Relaxed structures: Pnma SrSnO3(001) on P21/c Pb2O3(100)

1 cell of SrSnO3(001) on 1 of Pb2O3(100), with [100] along [010]; the film is strained by −1.1% and −3.2% in the plane and +1.7% along its normal. The learned potential PET-MAD placed the film on the substrate, for up to three pairs of terminations. DFT then relaxed up to 6 Å on each side of the interface, with the rest of the substrate held and the rest of the film rigid, and the same atoms of each slab alone.

The interface (90 O, 32 Pb, 14 Sn and 14 Sr atoms), relaxed in r2SCAN+rVV10:
150
Lattice="5.6587 0 0 0 7.8235 0 0 0 61.44" pbc="T T F"
Pb 4.272 6.915 6.949
Pb 4.217 3.003 6.95
O 0.538 3.888 7.065
O 2.291 7.802 7.061
O 5.07 1.151 8.164
O 3.422 5.063 8.164
Pb 1.425 0.432 8.846
Pb 1.407 4.344 8.846
O 2.553 2.39 9.007
O 0.28 6.3 9.013
O 5.294 3.634 10.09
O 3.198 7.547 10.089
Pb 4.268 1.659 10.184
Pb 4.219 5.57 10.185
O 0.564 0.9 10.798
O 2.264 4.809 10.799
O 3.547 2.048 12.127
O 4.94 5.96 12.127
Pb 1.359 2.694 12.256
Pb 1.47 6.606 12.256
Pb 4.188 0.368 13.803
Pb 4.3 4.28 13.803
O 0.718 1.014 13.931
O 2.111 4.926 13.931
O 3.346 2.185 15.175
O 5.142 6.097 15.175
Pb 1.439 1.354 15.888
Pb 1.39 5.266 15.888
O 0.381 3.303 16.044
O 2.448 7.215 16.044
O 5.278 0.712 16.974
O 3.211 4.623 16.974
Pb 4.219 2.66 17.129
Pb 4.269 6.572 17.129
O 2.313 1.829 17.842
O 0.516 5.741 17.842
O 4.94 3 19.086
O 3.547 6.912 19.086
Pb 1.47 3.647 19.215
Pb 1.359 7.558 19.215
Pb 4.3 1.32 20.761
Pb 4.188 5.232 20.761
O 2.111 1.966 20.89
O 0.718 5.878 20.89
O 5.142 3.138 22.134
O 3.346 7.049 22.134
Pb 1.39 2.307 22.847
Pb 1.439 6.218 22.847
O 0.381 0.343 23.003
O 2.448 4.255 23.003
O 3.211 1.664 23.932
O 5.278 5.576 23.932
Pb 4.269 3.613 24.088
Pb 4.219 7.524 24.088
O 0.516 2.781 24.801
O 2.313 6.693 24.801
O 4.94 0.041 26.045
O 3.547 3.953 26.045
Pb 1.47 0.687 26.174
Pb 1.359 4.599 26.174
Pb 4.188 2.272 27.72
Pb 4.3 6.184 27.72
O 0.718 2.919 27.849
O 2.111 6.83 27.849
O 5.143 0.189 29.107
O 3.357 4.079 29.128
Pb 1.426 3.284 29.788
Pb 1.4 7.173 29.784
O 0.375 5.209 30.006
O 2.416 1.304 30.069
O 3.216 6.529 30.825
O 5.287 2.615 30.901
Pb 4.295 0.617 31.087
Pb 4.189 4.552 31.122
O 0.561 7.588 31.739
O 2.272 3.7 31.758
Pb 1.533 1.797 32.904
O 3.652 1.057 33.027
O 4.771 5.123 33.035
Pb 1.239 5.759 33.047
O 0.502 3.586 34.905
O 0.449 7.219 34.911
Sr 4.753 1.476 35.211
O 2.2 1.507 35.5
Sr 4.73 5.373 35.695
Sn 1.939 3.409 36.196
Sn 1.938 7.435 36.174
O 2.304 5.429 36.3
O 3.758 3.159 37.083
O 3.745 7.696 37.092
O 0.959 3.239 37.894
O 0.947 7.627 37.865
O 4.919 5.427 38.366
Sn 4.843 7.386 38.843
Sn 4.844 3.47 38.852
Sr 2.214 1.51 39.007
Sr 1.865 5.433 38.975
O 4.735 1.517 39.337
O 3.277 3.762 40.188
O 3.278 7.1 40.187
O 0.417 3.775 40.516
O 0.418 7.092 40.517
O 1.918 1.521 41.376
Sr 4.94 1.522 41.831
Sn 1.986 3.477 41.815
Sr 4.69 5.434 41.798
Sn 1.986 7.389 41.815
O 2.053 5.433 42.254
O 3.555 3.18 43.114
O 3.554 7.687 43.114
O 0.725 3.179 43.424
O 0.725 7.688 43.424
O 4.883 5.433 44.284
Sr 2.111 1.522 44.707
Sn 4.816 3.478 44.723
Sr 1.861 5.433 44.739
Sn 4.815 7.389 44.723
O 4.747 1.522 45.162
O 3.247 3.775 46.022
O 3.246 7.092 46.022
O 0.417 3.775 46.332
O 0.418 7.092 46.333
O 1.918 1.521 47.192
Sr 4.94 1.522 47.647
Sn 1.986 3.477 47.632
Sr 4.69 5.434 47.615
Sn 1.986 7.389 47.631
O 2.053 5.433 48.07
O 3.555 3.18 48.931
O 3.554 7.687 48.93
O 0.725 3.179 49.241
O 0.725 7.688 49.24
O 4.92 5.434 50.094
Sr 2.085 1.522 50.544
Sr 1.803 5.434 50.482
Sn 4.813 3.478 50.552
Sn 4.813 7.388 50.552
O 4.703 1.521 51.017
O 3.125 3.751 51.662
O 3.127 7.113 51.664
O 0.376 3.742 52.229
O 0.378 7.126 52.228
O 1.665 1.524 53.305
Sn 2.096 3.548 53.377
Sn 2.096 7.321 53.378
Sr 4.825 1.524 53.52
Sr 4.806 5.437 53.76
O 1.615 5.435 54.033
O 3.699 3.405 54.475
O 3.697 7.466 54.477

The strained slab of Pnma SrSnO3(001) alone (42 O, 14 Sn and 14 Sr atoms), relaxed in r2SCAN+rVV10:
70
Lattice="5.6587 0 0 0 7.8235 0 0 0 33.6" pbc="T T F"
O 0.273 3.581 7.05
O 0.273 7.335 7.05
O 2.322 1.546 7.503
Sr 4.816 1.546 7.735
Sr 4.791 5.458 7.984
Sn 1.868 3.434 8.149
Sn 1.868 7.482 8.149
O 2.283 5.458 8.234
O 3.586 3.237 9.29
O 3.587 7.679 9.289
O 0.84 3.225 9.86
O 0.841 7.69 9.861
O 4.926 5.458 10.496
Sr 2.163 1.546 11.037
Sn 4.812 3.501 10.964
Sr 1.883 5.458 10.973
Sn 4.813 7.415 10.964
O 4.697 1.546 11.425
O 3.25 3.81 12.276
O 3.25 7.106 12.275
O 0.405 3.8 12.592
O 0.405 7.117 12.593
O 1.906 1.546 13.452
Sr 4.928 1.546 13.908
Sn 1.974 3.502 13.892
Sr 4.678 5.458 13.875
Sn 1.974 7.414 13.891
O 2.041 5.458 14.33
O 3.543 3.204 15.191
O 3.542 7.712 15.19
O 0.713 3.204 15.501
O 0.713 7.712 15.501
O 4.871 5.458 16.36
Sr 2.099 1.546 16.784
Sn 4.803 3.502 16.799
Sr 1.849 5.458 16.816
Sn 4.803 7.414 16.8
O 4.735 1.546 17.238
O 3.235 3.8 18.099
O 3.234 7.116 18.099
O 0.405 3.8 18.409
O 0.405 7.117 18.41
O 1.906 1.546 19.269
Sr 4.928 1.546 19.724
Sn 1.974 3.502 19.709
Sr 4.678 5.458 19.692
Sn 1.974 7.414 19.708
O 2.041 5.458 20.147
O 3.543 3.204 21.008
O 3.542 7.712 21.007
O 0.713 3.204 21.317
O 0.713 7.712 21.317
O 4.908 5.458 22.171
Sr 2.073 1.546 22.621
Sn 4.801 3.503 22.628
Sr 1.791 5.459 22.559
Sn 4.801 7.412 22.628
O 4.691 1.546 23.094
O 3.113 3.776 23.739
O 3.115 7.138 23.741
O 0.364 3.767 24.306
O 0.366 7.151 24.305
O 1.652 1.548 25.382
Sn 2.083 3.572 25.454
Sn 2.084 7.346 25.455
Sr 4.813 1.549 25.597
Sr 4.794 5.461 25.837
O 1.603 5.459 26.11
O 3.687 3.429 26.552
O 3.685 7.49 26.554

The interface (90 O, 32 Pb, 14 Sn and 14 Sr atoms), relaxed in r2SCAN+rVV10:
150
Lattice="5.6587 0 0 0 7.8235 0 0 0 61.44" pbc="T T F"
Pb 4.217 3.003 6.841
Pb 4.272 6.915 6.84
O 0.538 3.888 6.955
O 2.291 7.802 6.951
O 5.07 1.151 8.054
O 3.422 5.063 8.054
Pb 1.425 0.432 8.737
Pb 1.407 4.344 8.737
O 2.553 2.39 8.898
O 0.28 6.3 8.904
O 5.294 3.634 9.981
O 3.198 7.547 9.98
Pb 4.268 1.659 10.075
Pb 4.219 5.57 10.075
O 0.564 0.9 10.689
O 2.264 4.809 10.689
O 3.547 2.048 12.018
O 4.94 5.96 12.018
Pb 1.359 2.694 12.146
Pb 1.47 6.606 12.146
Pb 4.188 0.368 13.693
Pb 4.3 4.28 13.693
O 0.718 1.014 13.822
O 2.111 4.926 13.822
O 3.346 2.185 15.066
O 5.142 6.097 15.066
Pb 1.439 1.354 15.778
Pb 1.39 5.266 15.778
O 0.381 3.303 15.934
O 2.448 7.215 15.934
O 5.278 0.712 16.864
O 3.211 4.623 16.864
Pb 4.219 2.66 17.02
Pb 4.269 6.572 17.02
O 2.313 1.829 17.733
O 0.516 5.741 17.733
O 4.94 3 18.977
O 3.547 6.912 18.977
Pb 1.47 3.647 19.105
Pb 1.359 7.558 19.105
Pb 4.3 1.32 20.652
Pb 4.188 5.232 20.652
O 2.111 1.966 20.781
O 0.718 5.878 20.781
O 5.142 3.138 22.025
O 3.346 7.049 22.025
Pb 1.39 2.307 22.737
Pb 1.439 6.218 22.737
O 0.381 0.343 22.893
O 2.448 4.255 22.893
O 3.211 1.664 23.823
O 5.278 5.576 23.823
Pb 4.269 3.613 23.979
Pb 4.219 7.524 23.979
O 0.516 2.781 24.691
O 2.313 6.693 24.691
O 4.94 0.041 25.935
O 3.547 3.953 25.935
Pb 1.47 0.687 26.064
Pb 1.359 4.599 26.064
Pb 4.188 2.272 27.611
Pb 4.3 6.184 27.611
O 0.718 2.919 27.74
O 2.111 6.83 27.74
O 5.126 0.177 29.008
O 3.382 4.08 29.01
Pb 1.448 3.303 29.66
Pb 1.392 7.188 29.68
O 0.362 5.221 29.834
O 2.428 1.309 29.892
O 5.288 2.615 30.77
O 3.205 6.523 30.794
Pb 4.263 0.642 30.983
Pb 4.246 4.563 31.02
O 2.284 3.808 31.609
O 0.511 7.583 31.632
O 3.447 0.993 32.882
Pb 1.522 2.126 32.908
O 5.071 4.864 32.95
Pb 1.307 5.977 32.986
O 2.788 3.422 34.516
O 5.65 7.048 34.777
Sr 4.293 1.34 35.112
Sr 4.185 5.27 35.428
O 1.135 1.475 35.638
Sn 1.361 7.337 36.147
Sn 1.72 3.315 36.167
O 1.67 5.326 36.308
O 3.235 7.595 36.901
O 3.334 2.858 37.203
O 0.486 3.236 37.744
O 0.458 7.479 37.876
O 4.311 5.318 38.293
Sn 4.399 3.358 38.829
Sn 4.341 7.266 38.794
Sr 1.705 1.443 38.949
Sr 1.386 5.328 38.937
O 4.3 1.384 39.314
O 2.789 7.003 40.134
O 2.802 3.634 40.162
O 5.597 3.648 40.475
O 5.597 6.966 40.476
O 1.44 1.395 41.335
Sr 4.462 1.395 41.79
Sn 1.507 3.351 41.775
Sr 4.211 5.307 41.758
Sn 1.507 7.263 41.774
O 1.574 5.307 42.213
O 3.077 3.053 43.074
O 3.075 7.561 43.073
O 0.246 3.053 43.383
O 0.246 7.561 43.383
O 4.404 5.307 44.243
Sr 1.633 1.395 44.666
Sn 4.337 3.351 44.682
Sr 1.382 5.307 44.699
Sn 4.337 7.263 44.683
O 4.269 1.395 45.121
O 2.768 3.649 45.981
O 2.767 6.965 45.982
O 5.597 3.648 46.291
O 5.597 6.966 46.292
O 1.44 1.395 47.151
Sr 4.462 1.395 47.607
Sn 1.507 3.351 47.591
Sr 4.211 5.307 47.574
Sn 1.507 7.263 47.591
O 1.574 5.307 48.029
O 3.077 3.053 48.89
O 3.075 7.561 48.889
O 0.246 3.053 49.2
O 0.246 7.561 49.2
O 4.316 5.315 50.031
Sr 1.62 1.392 50.499
Sn 4.326 3.36 50.504
Sr 1.45 5.272 50.455
Sn 4.361 7.253 50.515
O 4.339 1.394 50.958
O 2.673 7.034 51.606
O 0.061 3.824 51.848
O 2.881 3.559 52.05
O 5.566 6.965 52.297
O 1.421 1.389 53.106
Sn 1.682 7.192 53.342
Sr 4.318 1.386 53.447
Sn 1.232 3.386 53.38
Sr 4.256 5.255 53.71
O 1.654 5.252 53.951
O 3.243 7.402 54.496
O 5.333 3.227 54.574

The strained slab of Pnma SrSnO3(001) alone (42 O, 14 Sn and 14 Sr atoms), relaxed in r2SCAN+rVV10:
70
Lattice="5.6587 0 0 0 7.8235 0 0 0 33.6" pbc="T T F"
O 3.329 3.474 6.936
O 5.416 7.141 6.98
O 1.368 1.449 7.552
Sr 4.4 1.446 7.774
Sr 4.343 5.329 8.03
Sn 1.76 3.322 8.099
Sn 1.322 7.334 8.122
O 1.566 5.318 8.352
O 3.093 7.556 9.181
O 0.085 3.152 9.401
O 2.872 2.947 9.69
O 0.325 7.484 9.852
O 4.323 5.316 10.529
Sr 1.531 1.414 11.019
Sn 4.332 3.355 10.976
Sr 1.401 5.301 10.965
Sn 4.306 7.279 10.954
O 4.367 1.399 11.424
O 2.738 7.012 12.23
O 2.806 3.676 12.348
O 5.59 3.655 12.582
O 5.59 6.972 12.582
O 1.433 1.401 13.441
Sr 4.455 1.402 13.897
Sn 1.5 3.357 13.881
Sr 4.204 5.314 13.864
Sn 1.5 7.269 13.881
O 1.567 5.313 14.319
O 3.07 3.06 15.18
O 3.068 7.567 15.18
O 0.239 3.059 15.49
O 0.239 7.567 15.49
O 4.397 5.313 16.35
Sr 1.625 1.402 16.773
Sn 4.33 3.357 16.789
Sr 1.375 5.313 16.805
Sn 4.329 7.269 16.789
O 4.261 1.402 17.228
O 2.761 3.655 18.088
O 2.76 6.971 18.088
O 5.59 3.655 18.398
O 5.59 6.972 18.399
O 1.433 1.401 19.258
Sr 4.455 1.402 19.713
Sn 1.5 3.357 19.698
Sr 4.204 5.314 19.681
Sn 1.5 7.269 19.697
O 1.567 5.313 20.136
O 3.07 3.06 20.997
O 3.068 7.567 20.996
O 0.239 3.059 21.306
O 0.239 7.567 21.306
O 4.309 5.321 22.137
Sr 1.613 1.398 22.606
Sn 4.319 3.366 22.611
Sr 1.443 5.279 22.561
Sn 4.354 7.259 22.622
O 4.332 1.401 23.065
O 2.666 7.04 23.713
O 0.054 3.83 23.954
O 2.874 3.565 24.157
O 5.559 6.972 24.404
O 1.414 1.395 25.213
Sn 1.675 7.198 25.449
Sn 1.225 3.392 25.486
Sr 4.311 1.393 25.553
Sr 4.249 5.261 25.816
O 1.647 5.258 26.057
O 3.236 7.409 26.603
O 5.326 3.233 26.68
